Relaxed structures from a DFT study of an adlayer of CH3C on Si-terminated Mo5Si3(110)

They can include metastable forms and reference structures, such as a clean host or a free molecule. Learned potentials proposed many of the starting structures, and made any amorphous part.

A slab (C12H18Mo30Si24), relaxed in rev-vdW-DF2 with the first 21 atoms held:
84
Lattice="10.0396 0 0 -0.743 10.012 0 0 0 22.5" pbc="T T F"
Si 9.141 0.834 6
Si 7.344 2.503 6
Si 5.547 4.172 6
Si 3.75 5.84 6
Si 1.953 7.509 6
Si 0.156 9.178 6
Mo 6.842 0.161 7.01
Mo 1.4 1.508 7.01
Mo 3.248 3.498 7.01
Mo 7.846 4.845 7.01
Mo -0.346 6.835 7.01
Mo 4.251 8.183 7.01
Si 4.121 0.834 7.129
Si 0.527 4.172 7.129
Si 6.973 7.509 7.129
Mo 8.93 2.409 8.058
Mo 5.758 2.597 8.058
Mo 5.335 5.746 8.058
Mo 2.164 5.935 8.058
Mo 1.741 9.083 8.058
Mo 8.61 9.272 8.058
Si 0.788 0.815 9.425
Si 7.478 0.837 9.39
Mo 3.202 1.666 9.412
Si 3.884 4.174 9.39
Si 7.234 4.152 9.425
Mo 9.647 5.004 9.412
Si 0.29 7.512 9.39
Si 3.639 7.489 9.425
Mo 6.053 8.341 9.412
Mo 4.982 0.015 9.474
Mo 1.388 3.353 9.474
Mo 7.833 6.69 9.474
Mo 5.727 2.61 10.749
Mo 2.132 5.947 10.749
Mo 8.578 9.284 10.749
Mo 8.932 2.397 10.804
Mo 5.337 5.735 10.804
Mo 1.743 9.072 10.805
Mo 6.723 0.121 11.782
Si 4.021 0.869 11.828
Mo 3.129 3.458 11.781
Si 0.427 4.206 11.829
Mo -0.465 6.795 11.781
Si 6.872 7.544 11.828
Mo 1.305 1.548 11.929
Mo 7.75 4.886 11.93
Mo 4.156 8.223 11.93
Si 8.967 0.718 12.835
Si 7.283 2.41 12.757
Si 5.373 4.056 12.835
Si 3.689 5.747 12.757
Si 1.779 7.393 12.836
Si 0.095 9.085 12.757
C 1.599 3.21 13.156
C 8.044 6.548 13.157
C 4.449 9.886 13.156
C 0.439 0.483 13.862
C 6.885 3.821 13.862
C 3.291 7.158 13.861
C 4.995 0.34 14.573
C 1.405 3.678 14.572
C 7.851 7.016 14.573
H 5.172 1.426 14.666
H 1.582 4.765 14.664
H 8.03 8.103 14.664
H 3.979 0.134 14.95
H 0.388 3.474 14.951
H 6.834 6.814 14.952
H 2.124 3.174 15.241
H 8.569 6.511 15.242
H 4.971 9.847 15.242
C 0.753 0.655 15.325
C 7.196 3.992 15.325
C 3.603 7.328 15.325
H 1.835 0.782 15.495
H 8.278 4.12 15.497
H 4.685 7.453 15.497
H 0.244 1.521 15.77
H 6.687 4.858 15.77
H 3.094 8.194 15.771
H 6.879 3.102 15.895
H 3.284 6.437 15.893
H -0.308 9.776 15.894

A slab (C12H18Mo30Si24), relaxed in rev-vdW-DF2 with the first 21 atoms held:
84
Lattice="10.0396 0 0 -0.743 10.012 0 0 0 22.5" pbc="T T F"
Si 9.141 0.834 6
Si 7.344 2.503 6
Si 5.547 4.172 6
Si 3.75 5.84 6
Si 1.953 7.509 6
Si 0.156 9.178 6
Mo 6.842 0.161 7.01
Mo 1.4 1.508 7.01
Mo 3.248 3.498 7.01
Mo 7.846 4.845 7.01
Mo -0.346 6.835 7.01
Mo 4.251 8.183 7.01
Si 4.121 0.834 7.129
Si 0.527 4.172 7.129
Si 6.973 7.509 7.129
Mo 8.93 2.409 8.058
Mo 5.758 2.597 8.058
Mo 5.335 5.746 8.058
Mo 2.164 5.935 8.058
Mo 1.741 9.083 8.058
Mo 8.61 9.272 8.058
Mo 4.995 0.023 9.407
Si 0.771 0.825 9.424
Si 7.474 0.84 9.406
Mo 3.216 1.675 9.43
Si 7.232 4.143 9.398
Si 3.882 4.176 9.424
Mo -0.365 5 9.397
Si 0.309 7.499 9.398
Si 3.62 7.502 9.406
Mo 6.075 8.342 9.409
Mo 1.407 3.354 9.452
Mo 7.847 6.697 9.487
Mo 8.914 2.377 10.83
Mo 5.722 2.572 10.753
Mo 5.32 5.758 10.798
Mo 2.195 5.952 10.83
Mo 1.764 9.121 10.753
Mo 8.597 9.286 10.798
Mo 6.745 0.092 11.789
Si 4.072 0.88 11.785
Si 0.481 4.215 11.759
Mo 7.86 4.901 11.8
Mo -0.401 6.818 11.8
Mo 4.312 8.285 11.789
Mo 1.335 1.608 11.918
Mo 3.144 3.555 11.918
Si 6.942 7.537 11.884
Si 5.629 4.186 12.739
Si 0.148 9.095 12.739
Si 7.335 2.574 12.783
Si 1.88 7.512 12.783
Si 9.057 0.752 12.936
Si 3.826 5.93 12.936
C 1.565 3.207 13.191
C 8.142 6.424 13.173
C 7.421 1.039 13.77
C 3.418 7.54 13.77
C 0.59 0.475 13.857
C 4.219 4.382 13.856
C 1.06 3.677 14.526
C 7.899 6.649 14.637
H -0.016 3.459 14.655
H 1.199 4.766 14.655
H 6.87 6.381 14.941
H 8.087 7.696 14.939
C 6.993 0.678 15.167
H 8.589 6.011 15.218
C 3.747 7.994 15.167
C 0.944 0.623 15.315
H 5.911 0.848 15.305
H 1.597 3.177 15.344
C 4.098 4.016 15.313
H 3.499 9.06 15.304
H 2.015 0.855 15.448
H 3.946 2.931 15.445
H 4.821 7.879 15.385
H 6.442 9.628 15.386
H 0.364 1.406 15.823
H 3.273 4.535 15.822
H 7.523 1.278 15.927
H 5.025 4.278 15.851
H 3.188 7.422 15.927
H 0.009 9.69 15.852

A slab (C12H18Mo30Si24), relaxed in rev-vdW-DF2 with the first 21 atoms held:
84
Lattice="10.0396 0 0 -0.743 10.012 0 0 0 22.5" pbc="T T F"
Si 9.141 0.834 6
Si 7.344 2.503 6
Si 5.547 4.172 6
Si 3.75 5.84 6
Si 1.953 7.509 6
Si 0.156 9.178 6
Mo 6.842 0.161 7.01
Mo 1.4 1.508 7.01
Mo 3.248 3.498 7.01
Mo 7.846 4.845 7.01
Mo -0.346 6.835 7.01
Mo 4.251 8.183 7.01
Si 4.121 0.834 7.129
Si 0.527 4.172 7.129
Si 6.973 7.509 7.129
Mo 8.93 2.409 8.058
Mo 5.758 2.597 8.058
Mo 5.335 5.746 8.058
Mo 2.164 5.935 8.058
Mo 1.741 9.083 8.058
Mo 8.61 9.272 8.058
Si 0.792 0.794 9.445
Si 7.485 0.832 9.389
Mo 3.206 1.65 9.412
Si 3.888 4.171 9.383
Si 7.227 4.162 9.388
Mo -0.367 5.005 9.391
Mo 7.846 6.692 9.398
Si 0.276 7.531 9.423
Si 3.618 7.499 9.438
Mo 6.064 8.341 9.425
Mo 4.984 0.008 9.468
Mo 1.398 3.353 9.483
Mo 8.952 2.427 10.779
Mo 5.753 2.593 10.757
Mo 5.353 5.765 10.767
Mo 2.142 5.928 10.784
Mo 8.582 9.285 10.814
Mo 1.702 9.033 10.897
Mo 6.715 0.154 11.787
Si 4.02 0.858 11.806
Mo 3.185 3.446 11.77
Mo 7.876 4.887 11.771
Mo -0.46 6.709 11.801
Si 6.952 7.499 11.76
Si 0.483 4.183 11.875
Mo 4.167 8.262 11.942
Mo 1.349 1.566 11.954
Si 3.743 5.735 12.73
Si 8.972 0.78 12.812
Si 7.331 2.47 12.768
Si 5.461 4.123 12.774
Si 1.874 7.396 12.932
Si 0.06 9.122 12.9
C 1.685 3.192 13.184
C 4.526 9.866 13.195
C 7.017 4 13.755
C 3.468 7.139 13.846
C 0.237 7.5 13.77
C 0.387 0.616 13.885
C 4.994 0.361 14.583
C 1.573 3.672 14.603
H 5.143 1.453 14.652
H 1.831 4.742 14.686
H 3.968 0.136 14.925
H 0.562 3.537 15.022
H 2.281 3.122 15.248
C 7.377 4.423 15.151
C -0.173 7.116 15.167
H 7.159 5.492 15.312
H -0.062 6.034 15.338
C 3.799 7.292 15.308
H 4.954 9.904 15.292
C 0.631 0.777 15.363
H 8.451 4.276 15.352
H 8.806 7.363 15.35
H 4.884 7.423 15.459
H 1.706 0.86 15.594
H 0.131 1.661 15.785
H 3.292 8.148 15.777
H 6.814 3.848 15.908
H 3.5 6.39 15.871
H 0.429 7.635 15.934
H -0.495 9.913 15.912

A slab (C14H21Mo30Si24), relaxed in rev-vdW-DF2 with the first 21 atoms held:
89
Lattice="10.0396 0 0 -0.743 10.012 0 0 0 22.5" pbc="T T F"
Si 9.141 0.834 6
Si 7.344 2.503 6
Si 5.547 4.172 6
Si 3.75 5.84 6
Si 1.953 7.509 6
Si 0.156 9.178 6
Mo 6.842 0.161 7.01
Mo 1.4 1.508 7.01
Mo 3.248 3.498 7.01
Mo 7.846 4.845 7.01
Mo -0.346 6.835 7.01
Mo 4.251 8.183 7.01
Si 4.121 0.834 7.129
Si 0.527 4.172 7.129
Si 6.973 7.509 7.129
Mo 8.93 2.409 8.058
Mo 5.758 2.597 8.058
Mo 5.335 5.746 8.058
Mo 2.164 5.935 8.058
Mo 1.741 9.083 8.058
Mo 8.61 9.272 8.058
Si 0.796 0.818 9.399
Si 7.473 0.834 9.378
Mo 3.209 1.686 9.42
Si 3.878 4.176 9.434
Si 7.221 4.162 9.431
Mo 9.649 5.011 9.394
Si 0.3 7.501 9.381
Si 3.639 7.484 9.44
Mo 6.044 8.333 9.413
Mo 4.988 0.025 9.48
Mo 1.397 3.36 9.451
Mo 7.829 6.685 9.466
Mo 8.585 9.281 10.73
Mo 8.95 2.39 10.758
Mo 5.749 2.619 10.779
Mo 2.167 5.957 10.809
Mo 1.757 9.084 10.772
Mo 5.267 5.699 10.882
Mo 6.75 0.125 11.761
Si 4.024 0.917 11.836
Si 0.437 4.222 11.758
Mo -0.454 6.807 11.761
Si 6.859 7.531 11.805
Mo 1.315 1.534 11.885
Mo 3.077 3.496 11.926
Mo 7.79 4.919 11.925
Mo 4.173 8.294 11.959
Si 7.351 2.403 12.732
Si 0.097 9.092 12.715
Si 8.986 0.698 12.82
Si 1.766 7.436 12.809
Si 5.521 4.09 12.912
Si 3.72 5.871 12.942
C 1.469 3.162 13.154
C 8.085 6.571 13.154
C 4.483 9.941 13.165
C 7.103 3.809 13.845
C 0.433 0.44 13.859
C 4.009 4.337 13.888
C 3.223 7.382 13.885
C 0.903 3.555 14.486
C 5.099 0.448 14.569
H 5.375 1.516 14.627
H -0.154 3.255 14.559
C 7.851 7.06 14.556
H 7.997 8.152 14.63
H 0.962 4.647 14.653
H 6.834 6.833 14.923
H 4.077 0.347 14.973
H 8.573 6.589 15.247
H 5.042 9.915 15.241
C 0.783 0.563 15.319
H 1.438 3.065 15.309
C 3.81 3.997 15.343
C 7.363 4.016 15.315
C 3.44 7.582 15.362
H 1.851 0.798 15.465
H 3.658 2.914 15.49
H 8.417 4.257 15.523
H 4.513 7.656 15.611
H 6.762 4.834 15.737
H 2.947 8.486 15.746
H 0.197 1.333 15.84
H 2.953 4.514 15.794
H -0.152 9.618 15.836
H 7.119 3.103 15.887
H 4.697 4.275 15.934
H 3.036 6.731 15.935

A slab (C14H21Mo30Si24), relaxed in rev-vdW-DF2 with the first 21 atoms held:
89
Lattice="10.0396 0 0 -0.743 10.012 0 0 0 22.5" pbc="T T F"
Si 9.141 0.834 6
Si 7.344 2.503 6
Si 5.547 4.172 6
Si 3.75 5.84 6
Si 1.953 7.509 6
Si 0.156 9.178 6
Mo 6.842 0.161 7.01
Mo 1.4 1.508 7.01
Mo 3.248 3.498 7.01
Mo 7.846 4.845 7.01
Mo -0.346 6.835 7.01
Mo 4.251 8.183 7.01
Si 4.121 0.834 7.129
Si 0.527 4.172 7.129
Si 6.973 7.509 7.129
Mo 8.93 2.409 8.058
Mo 5.758 2.597 8.058
Mo 5.335 5.746 8.058
Mo 2.164 5.935 8.058
Mo 1.741 9.083 8.058
Mo 8.61 9.272 8.058
Si 0.779 0.827 9.415
Si 7.482 0.821 9.418
Mo 3.209 1.682 9.4
Mo 1.404 3.358 9.45
Si 3.881 4.168 9.415
Si 7.229 4.15 9.393
Mo 9.664 5.01 9.393
Si 0.302 7.501 9.393
Si 3.64 7.496 9.418
Mo 6.059 8.358 9.438
Mo 4.99 0.027 9.464
Mo 7.841 6.702 9.484
Mo 8.893 2.384 10.81
Mo 5.75 2.57 10.751
Mo 5.293 5.739 10.795
Mo 2.186 5.973 10.81
Mo 1.768 9.094 10.751
Mo 8.614 9.315 10.795
Si 0.477 4.218 11.741
Si 4.027 0.922 11.789
Mo 7.842 4.938 11.786
Mo -0.439 6.833 11.785
Si 6.883 7.592 11.845
Mo 6.735 0.208 11.914
Mo 1.365 1.591 11.896
Mo 3.163 3.527 11.896
Mo 4.196 8.286 11.914
Si 5.623 4.184 12.737
Si 0.149 9.101 12.738
Si 7.403 2.658 12.809
Si 1.802 7.439 12.809
Si 9.117 0.809 12.931
Si 3.774 5.866 12.932
C 1.557 3.216 13.153
C 8.088 6.473 13.153
C 4.387 9.909 13.157
C 0.627 0.467 13.867
C 7.625 1.242 13.906
C 4.23 4.346 13.867
C 3.23 7.321 13.906
C 4.641 0.349 14.494
C 1.056 3.682 14.492
H 3.57 0.126 14.614
H 4.783 1.434 14.615
H -0.019 3.463 14.624
H 1.194 4.771 14.622
C 7.825 6.718 14.611
H 6.791 6.456 14.902
H 8.012 7.769 14.902
H 8.505 6.086 15.211
C 0.963 0.649 15.324
H 1.596 3.183 15.309
C 4.077 3.998 15.325
H 4.433 9.864 15.313
C 7.47 0.985 15.383
C 3.472 7.494 15.384
H 2.014 0.94 15.478
H 3.864 2.929 15.48
H 4.546 7.609 15.613
H 6.692 9.918 15.61
H 0.347 1.414 15.815
H 6.575 1.453 15.814
H 3.27 4.557 15.818
H 2.94 8.352 15.815
H 8.332 1.396 15.932
H 5.01 4.223 15.872
H 3.126 6.603 15.932
H 0.064 9.716 15.874

A slab (C14H21Mo30Si24), relaxed in rev-vdW-DF2 with the first 21 atoms held:
89
Lattice="10.0396 0 0 -0.743 10.012 0 0 0 22.5" pbc="T T F"
Si 9.141 0.834 6
Si 7.344 2.503 6
Si 5.547 4.172 6
Si 3.75 5.84 6
Si 1.953 7.509 6
Si 0.156 9.178 6
Mo 6.842 0.161 7.01
Mo 1.4 1.508 7.01
Mo 3.248 3.498 7.01
Mo 7.846 4.845 7.01
Mo -0.346 6.835 7.01
Mo 4.251 8.183 7.01
Si 4.121 0.834 7.129
Si 0.527 4.172 7.129
Si 6.973 7.509 7.129
Mo 8.93 2.409 8.058
Mo 5.758 2.597 8.058
Mo 5.335 5.746 8.058
Mo 2.164 5.935 8.058
Mo 1.741 9.083 8.058
Mo 8.61 9.272 8.058
Mo 5.012 0.007 9.431
Si 0.772 0.827 9.394
Si 7.485 0.825 9.415
Mo 3.229 1.662 9.42
Mo 1.418 3.344 9.428
Si 3.881 4.175 9.394
Si 7.202 4.181 9.415
Mo -0.364 4.999 9.431
Mo 7.861 6.683 9.437
Si 0.268 7.526 9.415
Si 3.636 7.493 9.415
Mo 6.082 8.335 9.437
Mo 5.346 5.758 10.747
Mo 8.598 9.26 10.747
Mo 8.888 2.409 10.81
Mo 5.799 2.599 10.811
Mo 2.16 5.976 10.81
Mo 1.742 9.042 10.811
Si 4.17 0.789 11.733
Si 0.473 4.222 11.741
Mo 1.446 1.561 11.829
Mo 3.198 3.448 11.829
Si 6.972 7.509 11.787
Mo 6.799 0.171 11.896
Mo 7.886 4.837 11.898
Mo -0.335 6.795 11.898
Mo 4.238 8.224 11.896
Si 9.257 0.878 12.746
Si 5.425 4.126 12.749
Si 3.714 5.721 12.746
Si 0.191 9.302 12.749
Si 7.343 2.505 12.992
Si 1.95 7.51 12.993
C 9.444 5.214 13.176
C 4.495 9.808 13.171
C 2.276 2.547 13.381
C 7.86 0.978 13.878
C 6.825 4.032 13.878
C 3.51 7.106 13.879
C 0.388 7.912 13.877
C 4.784 0.218 14.531
C -0.144 4.795 14.539
H 4.939 1.3 14.69
H 9.746 3.714 14.701
H 0.922 5.028 14.701
H 2.972 9.998 14.688
C 2.239 2.581 14.866
H 3.003 1.885 15.248
C 7.778 0.563 15.325
H 1.272 2.243 15.278
H 2.486 3.575 15.277
C 6.903 4.446 15.326
H 9.325 5.322 15.315
C 3.919 7.217 15.326
C -0.022 7.803 15.325
H 4.605 9.704 15.312
H 7.043 5.536 15.43
H 4.996 7.436 15.428
H 8.942 7.577 15.427
H 6.892 9.485 15.428
H 8.721 0.809 15.845
H 5.958 4.197 15.841
H 3.74 6.258 15.845
H 0.15 8.765 15.84
H 6.968 1.063 15.877
H 7.712 3.947 15.879
H 0.538 7.036 15.88
H 3.363 7.989 15.878

A slab (C14H21Mo30Si24), relaxed in rev-vdW-DF2 with the first 21 atoms held:
89
Lattice="10.0396 0 0 -0.743 10.012 0 0 0 22.5" pbc="T T F"
Si 9.141 0.834 6
Si 7.344 2.503 6
Si 5.547 4.172 6
Si 3.75 5.84 6
Si 1.953 7.509 6
Si 0.156 9.178 6
Mo 6.842 0.161 7.01
Mo 1.4 1.508 7.01
Mo 3.248 3.498 7.01
Mo 7.846 4.845 7.01
Mo -0.346 6.835 7.01
Mo 4.251 8.183 7.01
Si 4.121 0.834 7.129
Si 0.527 4.172 7.129
Si 6.973 7.509 7.129
Mo 8.93 2.409 8.058
Mo 5.758 2.597 8.058
Mo 5.335 5.746 8.058
Mo 2.164 5.935 8.058
Mo 1.741 9.083 8.058
Mo 8.61 9.272 8.058
Si 0.777 0.822 9.403
Si 7.49 0.829 9.374
Mo 3.216 1.661 9.389
Mo 1.403 3.365 9.402
Si 3.87 4.187 9.418
Si 7.218 4.163 9.416
Mo 9.665 5.021 9.425
Mo 7.842 6.689 9.447
Si 0.294 7.51 9.439
Si 3.638 7.48 9.448
Mo 6.063 8.336 9.395
Mo 4.991 0.017 9.471
Mo 8.96 2.431 10.735
Mo 5.744 2.588 10.77
Mo 5.321 5.694 10.849
Mo 2.161 5.956 10.833
Mo 1.724 9.065 10.85
Mo 8.634 9.277 10.804
Mo 6.799 0.123 11.755
Si 4.081 0.841 11.844
Mo 1.461 1.61 11.786
Mo 3.148 3.374 11.805
Si 0.475 4.228 11.761
Si 6.886 7.543 11.756
Mo 7.783 4.912 11.899
Mo 9.525 6.881 11.934
Mo 4.24 8.274 11.948
Si 7.348 2.404 12.696
Si 9.06 0.82 12.76
Si 5.494 4.048 12.914
Si 3.717 5.771 12.868
Si 1.923 7.466 12.893
Si 0.202 9.285 12.907
C 7.948 6.522 13.181
C 4.585 9.896 13.18
C 0.557 0.894 13.747
C 7.071 3.779 13.834
C 3.855 4.152 13.752
C 3.481 7.293 13.852
C 0.393 7.737 13.856
C 7.365 6.918 14.506
C 5.169 0.409 14.578
H 5.391 1.49 14.627
H 6.314 6.595 14.582
H 7.397 8.013 14.658
H 4.154 0.257 14.983
C 0.844 1.306 15.165
C 3.462 3.812 15.165
H 0.645 2.381 15.312
H 3.514 2.728 15.349
C 7.444 3.894 15.291
H 7.909 6.453 15.338
C 0.222 7.464 15.33
C 3.729 7.486 15.326
H 5.14 9.919 15.255
H 1.901 1.134 15.429
H 2.422 4.123 15.37
H 8.508 4.163 15.412
H 0.108 6.385 15.529
H 4.795 7.654 15.547
H 3.179 8.341 15.745
H 7.299 2.925 15.799
H 6.845 4.636 15.837
H 9.395 7.981 15.765
H 0.224 0.75 15.889
H 4.111 4.305 15.91
H 3.419 6.593 15.896
H 1.106 7.8 15.893

A slab (C16H24Mo30Si24), relaxed in rev-vdW-DF2 with the first 21 atoms held:
94
Lattice="10.0396 0 0 -0.743 10.012 0 0 0 22.5" pbc="T T F"
Si 9.141 0.834 6
Si 7.344 2.503 6
Si 5.547 4.172 6
Si 3.75 5.84 6
Si 1.953 7.509 6
Si 0.156 9.178 6
Mo 6.842 0.161 7.01
Mo 1.4 1.508 7.01
Mo 3.248 3.498 7.01
Mo 7.846 4.845 7.01
Mo -0.346 6.835 7.01
Mo 4.251 8.183 7.01
Si 4.121 0.834 7.129
Si 0.527 4.172 7.129
Si 6.973 7.509 7.129
Mo 8.93 2.409 8.058
Mo 5.758 2.597 8.058
Mo 5.335 5.746 8.058
Mo 2.164 5.935 8.058
Mo 1.741 9.083 8.058
Mo 8.61 9.272 8.058
Si 0.777 0.83 9.406
Si 7.466 0.839 9.426
Mo 3.208 1.69 9.395
Mo 1.392 3.355 9.445
Si 3.889 4.164 9.43
Si 7.222 4.159 9.446
Mo 9.643 5.004 9.39
Si 0.294 7.501 9.368
Si 3.65 7.485 9.416
Mo 6.052 8.356 9.421
Mo 4.992 0.031 9.451
Mo 7.834 6.699 9.467
Mo 1.774 9.069 10.731
Mo 8.889 2.362 10.838
Mo 5.779 2.628 10.829
Mo 2.181 5.953 10.793
Mo 8.611 9.291 10.758
Mo 5.284 5.708 10.854
Si 0.43 4.216 11.74
Mo -0.423 6.807 11.736
Si 4.029 0.928 11.754
Si 6.864 7.579 11.812
Mo 6.706 0.17 11.909
Mo 1.364 1.557 11.877
Mo 3.089 3.513 11.914
Mo 7.807 4.987 11.948
Mo 4.177 8.278 11.909
Si 0.164 9.079 12.69
Si 1.789 7.408 12.797
Si 9.143 0.742 12.89
Si 7.386 2.514 12.904
Si 5.512 4.127 12.892
Si 3.741 5.873 12.909
C 1.488 3.183 13.148
C 8.109 6.651 13.148
C 4.351 9.895 13.151
C 0.658 0.429 13.837
C 7.081 4.05 13.85
C 7.628 0.977 13.863
C 3.984 4.33 13.86
C 3.231 7.352 13.88
H 3.494 0.197 14.543
C 4.575 0.383 14.463
H -0.161 3.289 14.535
C 0.901 3.584 14.471
C 7.958 7.193 14.542
H 4.751 1.466 14.572
H 0.959 4.677 14.631
H 8.186 8.272 14.573
H 6.941 7.055 14.948
H 8.669 6.699 15.227
C 0.96 0.583 15.305
C 7.443 0.644 15.323
H 1.421 3.1 15.307
C 3.789 4.019 15.321
C 7.312 4.274 15.322
H 4.312 9.898 15.315
C 3.484 7.522 15.355
H 1.99 0.927 15.491
H 3.617 2.943 15.492
H 8.37 4.488 15.543
H 6.453 9.591 15.468
H 4.553 7.695 15.568
H 6.724 5.114 15.72
H 6.651 1.234 15.805
H 0.296 1.299 15.808
H 2.94 4.554 15.768
H 2.913 8.35 15.799
H 0.107 9.627 15.825
H 8.368 0.831 15.889
H 7.038 3.382 15.908
H 4.683 4.294 15.903
H 3.196 6.611 15.903

A slab (C16H24Mo30Si24), relaxed in rev-vdW-DF2 with the first 21 atoms held:
94
Lattice="10.0396 0 0 -0.743 10.012 0 0 0 22.5" pbc="T T F"
Si 9.141 0.834 6
Si 7.344 2.503 6
Si 5.547 4.172 6
Si 3.75 5.84 6
Si 1.953 7.509 6
Si 0.156 9.178 6
Mo 6.842 0.161 7.01
Mo 1.4 1.508 7.01
Mo 3.248 3.498 7.01
Mo 7.846 4.845 7.01
Mo -0.346 6.835 7.01
Mo 4.251 8.183 7.01
Si 4.121 0.834 7.129
Si 0.527 4.172 7.129
Si 6.973 7.509 7.129
Mo 8.93 2.409 8.058
Mo 5.758 2.597 8.058
Mo 5.335 5.746 8.058
Mo 2.164 5.935 8.058
Mo 1.741 9.083 8.058
Mo 8.61 9.272 8.058
Mo 4.998 0.02 9.443
Si 0.769 0.832 9.411
Si 7.493 0.825 9.426
Mo 3.224 1.667 9.362
Mo 1.399 3.362 9.398
Si 3.876 4.178 9.411
Si 7.223 4.159 9.431
Mo 9.656 5.017 9.418
Mo 7.844 6.7 9.444
Si 0.292 7.508 9.431
Si 3.637 7.485 9.426
Mo 6.064 8.353 9.395
Mo 8.913 2.401 10.818
Mo 5.779 2.593 10.816
Mo 5.33 5.699 10.819
Mo 2.171 5.951 10.818
Mo 1.746 9.063 10.816
Mo 8.655 9.28 10.819
Si 0.463 4.231 11.736
Si 6.89 7.585 11.744
Si 4.105 0.849 11.761
Mo 1.521 1.615 11.791
Mo 3.15 3.37 11.791
Mo 6.766 0.161 11.906
Mo 7.786 4.979 11.915
Mo -0.484 6.885 11.915
Mo 4.246 8.258 11.906
Si 9.214 0.866 12.835
Si 3.723 5.764 12.835
Si 7.402 2.513 12.871
Si 5.475 4.066 12.892
Si 1.948 7.45 12.872
Si 0.255 9.257 12.893
C 7.97 6.583 13.171
C 4.457 9.845 13.178
C 0.794 0.875 13.732
C 3.834 4.148 13.732
C 7.699 0.984 13.837
C 7.035 4.017 13.839
C 3.495 7.266 13.837
C 0.42 7.705 13.838
C 4.663 0.329 14.487
C 7.434 7.08 14.477
H 3.588 0.106 14.582
H 4.802 1.419 14.582
H 6.359 6.859 14.565
H 7.574 8.169 14.566
C 1.028 1.276 15.163
C 3.45 3.881 15.162
C 7.547 0.697 15.309
C 7.321 4.182 15.31
H 7.934 6.616 15.335
C 0.276 7.407 15.31
C 3.774 7.436 15.309
H 4.425 9.873 15.34
H 2.099 1.302 15.411
H 0.631 2.288 15.361
H 3.487 2.809 15.403
H 2.417 4.218 15.363
H 8.38 4.441 15.487
H 0.1 6.331 15.486
H 4.826 7.701 15.504
H 6.625 9.64 15.508
H 6.721 1.248 15.778
H 6.701 4.953 15.79
H -0.54 7.966 15.79
H 3.159 8.213 15.782
H 0.551 0.582 15.876
H 8.464 0.973 15.854
H 7.131 3.244 15.853
H 4.116 4.395 15.877
H 3.576 6.498 15.851
H 1.197 7.667 15.853

A slab (C16H24Mo30Si24), relaxed in rev-vdW-DF2 with the first 21 atoms held:
94
Lattice="10.0396 0 0 -0.743 10.012 0 0 0 22.5" pbc="T T F"
Si 9.141 0.834 6
Si 7.344 2.503 6
Si 5.547 4.172 6
Si 3.75 5.84 6
Si 1.953 7.509 6
Si 0.156 9.178 6
Mo 6.842 0.161 7.01
Mo 1.4 1.508 7.01
Mo 3.248 3.498 7.01
Mo 7.846 4.845 7.01
Mo -0.346 6.835 7.01
Mo 4.251 8.183 7.01
Si 4.121 0.834 7.129
Si 0.527 4.172 7.129
Si 6.973 7.509 7.129
Mo 8.93 2.409 8.058
Mo 5.758 2.597 8.058
Mo 5.335 5.746 8.058
Mo 2.164 5.935 8.058
Mo 1.741 9.083 8.058
Mo 8.61 9.272 8.058
Mo 5.009 0.01 9.438
Si 0.769 0.828 9.405
Si 7.495 0.82 9.426
Mo 3.236 1.656 9.366
Mo 1.412 3.35 9.366
Si 3.88 4.178 9.405
Si 7.194 4.186 9.427
Mo -0.36 4.996 9.439
Mo 7.864 6.681 9.431
Si 0.263 7.534 9.427
Si 3.643 7.483 9.426
Mo 6.081 8.337 9.431
Mo 8.898 2.424 10.812
Mo 5.79 2.582 10.811
Mo 5.311 5.719 10.822
Mo 2.146 5.964 10.812
Mo 1.759 9.053 10.811
Mo 8.635 9.299 10.822
Si 6.973 7.509 11.74
Si 4.114 0.841 11.769
Mo 1.506 1.622 11.774
Mo 3.143 3.384 11.774
Si 0.534 4.165 11.77
Mo 6.764 0.163 11.903
Mo 7.924 4.843 11.905
Mo -0.338 6.758 11.905
Mo 4.243 8.26 11.903
Si 9.22 0.891 12.837
Si 5.469 4.115 12.837
Si 3.699 5.758 12.837
Si 0.207 9.26 12.837
Si 7.344 2.502 12.915
Si 1.953 7.509 12.913
C 9.459 5.201 13.192
C 4.486 9.818 13.19
C 0.8 0.861 13.726
C 3.849 4.145 13.726
C 7.7 0.964 13.833
C 6.987 4.04 13.834
C 3.513 7.268 13.833
C 0.393 7.75 13.833
C 4.723 0.276 14.513
C -0.074 4.73 14.515
H 3.651 0.052 14.625
H 4.87 1.362 14.625
H -0.22 3.644 14.627
H 0.998 4.955 14.627
C 1.126 1.213 15.152
C 3.523 3.793 15.152
C 7.615 0.632 15.302
C 7.074 4.366 15.304
H 9.443 5.215 15.348
C 3.835 7.377 15.303
C 0.078 7.641 15.304
H 4.502 9.803 15.346
H 2.194 1.076 15.377
H 0.898 2.265 15.38
H 3.749 2.741 15.379
H 2.455 3.933 15.378
H 7.207 5.449 15.469
H 9.047 7.426 15.471
H 4.906 7.591 15.464
H 6.739 9.559 15.461
H 8.548 0.915 15.813
H 6.801 1.153 15.825
H 7.888 3.841 15.824
H 6.141 4.08 15.815
H 3.62 6.426 15.814
H 0.663 6.869 15.823
H 3.254 8.151 15.824
H 0.293 8.593 15.814
H 0.564 0.599 15.875
H 4.087 4.406 15.875
